Relaxed structures from a DFT study of Cr on Ti's site in Ti (P63/mmc)

They can include metastable forms and reference structures, such as a clean host or a free molecule. Learned potentials proposed many of the starting structures, and made any amorphous part.

A periodic cell (CrTi95, net moment 2.9 μB), relaxed in PBEsol:
96
Lattice="11.6032 0 0 -5.8016 10.0487 0 0 0 13.7671" pbc="T T T"
Cr 0.003 1.676 1.142
Ti 2.885 1.709 1.142
Ti 5.805 1.675 1.142
Ti 8.725 1.708 1.142
Ti -1.465 4.155 1.142
Ti 1.472 4.155 1.142
Ti 4.355 4.189 1.142
Ti 7.255 4.188 1.142
Ti -2.897 6.7 1.142
Ti 0.003 6.679 1.143
Ti 2.904 6.701 1.142
Ti 5.805 6.7 1.142
Ti -4.386 9.213 1.142
Ti -1.466 9.223 1.143
Ti 1.472 9.223 1.142
Ti 4.393 9.213 1.142
Ti 4.348 0.836 3.43
Ti 7.263 0.836 3.43
Ti 1.421 0.858 3.399
Ti 10.189 0.858 3.4
Ti 0.004 3.313 3.399
Ti 2.927 3.364 3.449
Ti 5.805 3.355 3.434
Ti 8.683 3.364 3.449
Ti -1.441 5.858 3.43
Ti 1.448 5.858 3.43
Ti 4.358 5.861 3.434
Ti 7.252 5.861 3.434
Ti 5.805 8.349 3.449
Ti -2.899 8.383 3.43
Ti 0.003 8.375 3.421
Ti 2.906 8.383 3.429
Ti 0.004 1.676 5.711
Ti 2.898 1.669 5.722
Ti 5.805 1.678 5.721
Ti 8.713 1.669 5.722
Ti -1.437 4.186 5.722
Ti 1.445 4.186 5.723
Ti 4.356 4.189 5.739
Ti 7.255 4.189 5.739
Ti -2.899 6.699 5.721
Ti 0.004 6.706 5.731
Ti 2.906 6.699 5.721
Ti 5.805 6.699 5.739
Ti -4.345 9.222 5.722
Ti -1.442 9.21 5.731
Ti 1.449 9.21 5.731
Ti 4.352 9.222 5.722
Ti 1.461 0.835 8.026
Ti 4.356 0.843 8.026
Ti 7.255 0.844 8.026
Ti 10.15 0.835 8.026
Ti 2.893 3.344 8.026
Ti 5.805 3.346 8.025
Ti 8.717 3.345 8.026
Ti 0.003 3.358 8.026
Ti -1.452 5.862 8.026
Ti 1.459 5.862 8.026
Ti 4.35 5.866 8.025
Ti 7.26 5.865 8.026
Ti -2.901 8.372 8.026
Ti 0.003 8.375 8.026
Ti 2.908 8.372 8.026
Ti 5.805 8.388 8.026
Ti 0.004 1.676 10.34
Ti 2.898 1.668 10.33
Ti 5.805 1.678 10.331
Ti 8.713 1.669 10.329
Ti -1.437 4.186 10.329
Ti 1.444 4.186 10.33
Ti 4.356 4.189 10.312
Ti 7.254 4.189 10.312
Ti -2.899 6.699 10.331
Ti 0.004 6.706 10.321
Ti 2.906 6.699 10.331
Ti 5.805 6.699 10.312
Ti -4.345 9.222 10.33
Ti -1.442 9.209 10.321
Ti 1.449 9.21 10.321
Ti 4.351 9.222 10.33
Ti 4.347 0.835 12.622
Ti 7.263 0.835 12.621
Ti 2.928 3.364 12.602
Ti 5.805 3.355 12.617
Ti 8.683 3.364 12.602
Ti -1.441 5.858 12.622
Ti 1.448 5.858 12.622
Ti 4.358 5.861 12.617
Ti 7.252 5.861 12.617
Ti 5.805 8.348 12.603
Ti -2.898 8.383 12.622
Ti 0.003 8.375 12.631
Ti 2.905 8.383 12.622
Ti 1.421 0.858 12.652
Ti 10.19 0.858 12.652
Ti 0.003 3.312 12.652

A periodic cell (CrTi95, net moment 2.7 μB), relaxed in PBEsol:
96
Lattice="11.6032 0 0 -5.8016 10.0487 0 0 0 13.7671" pbc="T T T"
Cr 0 1.675 1.147
Ti 2.881 1.707 1.147
Ti 5.802 1.675 1.147
Ti 8.723 1.707 1.147
Ti -1.468 4.153 1.147
Ti 1.468 4.153 1.147
Ti 4.351 4.187 1.147
Ti 7.252 4.187 1.147
Ti -2.901 6.699 1.147
Ti 0 6.677 1.147
Ti 2.901 6.699 1.147
Ti 5.802 6.699 1.147
Ti -4.389 9.213 1.147
Ti -1.469 9.222 1.147
Ti 1.469 9.222 1.147
Ti 4.389 9.213 1.147
Ti 4.345 0.835 3.434
Ti 7.259 0.835 3.434
Ti 1.417 0.857 3.404
Ti 10.187 0.857 3.404
Ti 0 3.311 3.404
Ti 5.802 3.354 3.44
Ti -1.445 5.857 3.434
Ti 1.445 5.857 3.434
Ti 4.355 5.86 3.44
Ti 7.248 5.86 3.44
Ti -2.902 8.381 3.434
Ti 0 8.374 3.426
Ti 2.902 8.381 3.434
Ti 2.924 3.363 3.454
Ti 8.679 3.363 3.454
Ti 5.802 8.347 3.454
Ti 0 1.675 5.717
Ti 2.895 1.667 5.727
Ti 5.802 1.677 5.727
Ti 8.709 1.667 5.727
Ti -1.441 4.185 5.727
Ti 1.441 4.185 5.727
Ti 4.352 4.188 5.744
Ti 7.251 4.188 5.744
Ti -2.903 6.698 5.727
Ti 0 6.705 5.734
Ti 2.903 6.698 5.727
Ti 5.802 6.698 5.744
Ti -4.348 9.221 5.727
Ti -1.445 9.208 5.734
Ti 1.445 9.208 5.734
Ti 4.348 9.221 5.727
Ti 1.456 0.834 8.031
Ti 4.352 0.841 8.031
Ti 7.252 0.841 8.031
Ti 10.148 0.834 8.031
Ti 2.89 3.343 8.031
Ti 5.802 3.345 8.031
Ti 8.713 3.343 8.031
Ti 0 3.355 8.031
Ti -1.454 5.86 8.031
Ti 1.454 5.86 8.031
Ti 4.347 5.864 8.031
Ti 7.256 5.864 8.031
Ti -2.904 8.372 8.031
Ti 0 8.374 8.031
Ti 2.904 8.372 8.031
Ti 5.802 8.386 8.031
Ti 0 1.675 10.345
Ti 2.895 1.667 10.334
Ti 5.802 1.677 10.335
Ti 8.709 1.667 10.334
Ti -1.441 4.185 10.334
Ti 1.441 4.185 10.334
Ti 4.352 4.188 10.317
Ti 7.251 4.188 10.317
Ti -2.903 6.698 10.335
Ti 0 6.705 10.327
Ti 2.903 6.698 10.335
Ti 5.802 6.698 10.317
Ti -4.348 9.221 10.334
Ti -1.445 9.208 10.327
Ti 1.445 9.208 10.327
Ti 4.348 9.221 10.334
Ti 4.345 0.835 12.627
Ti 7.259 0.835 12.627
Ti 2.924 3.363 12.607
Ti 5.802 3.354 12.621
Ti 8.679 3.363 12.607
Ti -1.445 5.857 12.627
Ti 1.445 5.857 12.627
Ti 4.355 5.86 12.621
Ti 7.248 5.86 12.621
Ti 5.802 8.347 12.607
Ti -2.902 8.381 12.627
Ti 0 8.374 12.635
Ti 2.902 8.381 12.627
Ti 1.417 0.857 12.658
Ti 10.187 0.857 12.658
Ti 0 3.311 12.658

A periodic cell (CrTi95, net moment 3 μB), relaxed in r2SCAN:
96
Lattice="11.7425 0 0 -5.8712 10.1693 0 0 0 13.9111" pbc="T T T"
Cr 0 1.695 1.159
Ti 2.927 1.727 1.159
Ti 5.871 1.697 1.159
Ti 8.815 1.727 1.159
Ti -1.492 4.214 1.159
Ti 1.492 4.214 1.159
Ti 4.405 4.238 1.159
Ti 7.337 4.238 1.159
Ti -2.937 6.779 1.159
Ti 0 6.761 1.159
Ti 2.937 6.779 1.159
Ti 5.871 6.777 1.159
Ti -4.436 9.313 1.159
Ti -1.484 9.331 1.159
Ti 1.484 9.331 1.159
Ti 4.436 9.313 1.159
Ti 4.4 0.847 3.474
Ti 7.342 0.847 3.474
Ti 1.453 0.856 3.46
Ti 10.29 0.856 3.46
Ti 0 3.372 3.46
Ti 2.957 3.402 3.497
Ti 5.871 3.394 3.478
Ti 8.785 3.402 3.497
Ti -1.466 5.929 3.474
Ti 1.466 5.929 3.474
Ti 4.407 5.93 3.478
Ti 7.335 5.93 3.478
Ti 5.871 8.449 3.497
Ti -2.937 8.477 3.474
Ti 0 8.474 3.464
Ti 2.937 8.477 3.474
Ti 0 1.695 5.764
Ti 2.931 1.688 5.793
Ti 5.871 1.697 5.79
Ti 8.811 1.688 5.793
Ti -1.46 4.237 5.793
Ti 1.46 4.237 5.793
Ti 4.406 4.239 5.804
Ti 7.336 4.239 5.804
Ti -2.938 6.778 5.79
Ti 0 6.786 5.793
Ti 2.937 6.778 5.79
Ti 5.871 6.776 5.804
Ti -4.4 9.329 5.793
Ti -1.462 9.319 5.793
Ti 1.462 9.319 5.793
Ti 4.4 9.329 5.793
Ti 1.466 0.849 8.115
Ti 4.403 0.847 8.115
Ti 7.339 0.847 8.115
Ti 10.277 0.849 8.115
Ti 0 3.387 8.115
Ti 2.931 3.387 8.115
Ti 5.871 3.387 8.115
Ti 8.811 3.387 8.115
Ti -1.468 5.932 8.115
Ti 1.468 5.932 8.115
Ti 4.401 5.934 8.115
Ti 7.342 5.934 8.115
Ti -2.935 8.474 8.115
Ti 0 8.474 8.115
Ti 2.935 8.474 8.115
Ti 5.871 8.479 8.115
Ti 2.931 1.688 10.436
Ti 5.871 1.697 10.439
Ti 8.811 1.688 10.436
Ti -1.46 4.237 10.436
Ti 1.46 4.237 10.436
Ti 4.406 4.239 10.426
Ti 7.336 4.239 10.426
Ti -2.938 6.778 10.439
Ti 0 6.786 10.437
Ti 2.937 6.778 10.439
Ti 5.871 6.776 10.426
Ti -4.4 9.329 10.436
Ti -1.462 9.319 10.437
Ti 1.462 9.319 10.437
Ti 4.4 9.329 10.436
Ti 0 1.695 10.466
Ti 2.957 3.402 12.733
Ti 8.785 3.402 12.733
Ti 5.871 8.449 12.733
Ti 4.4 0.847 12.756
Ti 7.342 0.847 12.756
Ti 1.453 0.856 12.77
Ti 10.29 0.856 12.77
Ti 0 3.372 12.77
Ti 5.871 3.394 12.751
Ti -1.466 5.929 12.756
Ti 1.466 5.929 12.756
Ti 4.407 5.93 12.751
Ti 7.335 5.93 12.751
Ti -2.937 8.477 12.756
Ti 0 8.474 12.766
Ti 2.937 8.477 12.756

A periodic cell (CrTi95, net moment 3 μB), relaxed in RPBE:
96
Lattice="11.866 0 0 -5.933 10.2763 0 0 0 14.0853" pbc="T T T"
Cr 0 1.713 1.174
Ti 2.954 1.744 1.174
Ti 5.933 1.714 1.174
Ti 8.912 1.744 1.174
Ti -1.504 4.255 1.174
Ti 1.504 4.255 1.174
Ti 4.451 4.282 1.174
Ti 7.415 4.282 1.174
Ti 0 6.833 1.174
Ti 5.933 6.85 1.174
Ti -2.968 6.85 1.174
Ti 2.968 6.85 1.174
Ti -4.483 9.415 1.174
Ti -1.499 9.429 1.174
Ti 1.499 9.429 1.174
Ti 4.483 9.415 1.174
Ti 1.461 0.869 3.498
Ti 4.445 0.855 3.516
Ti 7.421 0.855 3.516
Ti 10.405 0.869 3.498
Ti 0 3.4 3.498
Ti 2.986 3.437 3.535
Ti 5.933 3.429 3.521
Ti 8.88 3.437 3.535
Ti -1.48 5.991 3.516
Ti 1.48 5.991 3.516
Ti 4.453 5.992 3.521
Ti 7.413 5.992 3.521
Ti 5.933 8.541 3.535
Ti -2.968 8.568 3.516
Ti 0 8.564 3.508
Ti 2.968 8.568 3.516
Ti 0 1.713 5.84
Ti 2.961 1.706 5.863
Ti 5.933 1.715 5.862
Ti 8.905 1.706 5.863
Ti -1.475 4.28 5.863
Ti 1.475 4.28 5.863
Ti 4.451 4.283 5.875
Ti 7.415 4.283 5.875
Ti -2.968 6.85 5.862
Ti 2.968 6.85 5.862
Ti 5.933 6.849 5.875
Ti 0 6.856 5.866
Ti -4.447 9.428 5.863
Ti -1.478 9.417 5.866
Ti 1.478 9.417 5.866
Ti 4.447 9.428 5.863
Ti 1.483 0.856 8.216
Ti 4.45 0.858 8.216
Ti 7.416 0.858 8.216
Ti 10.383 0.856 8.216
Ti 0 3.425 8.216
Ti 2.961 3.422 8.216
Ti 5.933 3.422 8.216
Ti 8.905 3.422 8.216
Ti -1.484 5.994 8.216
Ti 1.484 5.994 8.216
Ti 4.447 5.996 8.216
Ti 7.419 5.996 8.216
Ti -2.968 8.563 8.216
Ti 0 8.564 8.216
Ti 2.968 8.563 8.216
Ti 5.933 8.57 8.216
Ti 0 1.713 10.593
Ti 2.961 1.706 10.57
Ti 5.933 1.715 10.571
Ti 8.905 1.706 10.57
Ti -1.475 4.28 10.57
Ti 1.475 4.28 10.57
Ti 4.451 4.283 10.558
Ti 7.415 4.283 10.558
Ti -2.968 6.85 10.571
Ti 2.968 6.85 10.571
Ti 5.933 6.849 10.558
Ti 0 6.856 10.567
Ti -4.447 9.428 10.57
Ti -1.478 9.417 10.567
Ti 1.478 9.417 10.567
Ti 4.447 9.428 10.57
Ti 1.461 0.869 12.935
Ti 4.445 0.855 12.917
Ti 7.421 0.855 12.917
Ti 10.405 0.869 12.935
Ti 0 3.4 12.935
Ti 2.986 3.437 12.898
Ti 5.933 3.429 12.912
Ti 8.88 3.437 12.898
Ti -1.48 5.991 12.917
Ti 1.48 5.991 12.917
Ti 4.453 5.992 12.912
Ti 7.413 5.992 12.912
Ti 5.933 8.541 12.898
Ti -2.968 8.568 12.917
Ti 0 8.564 12.925
Ti 2.968 8.568 12.917
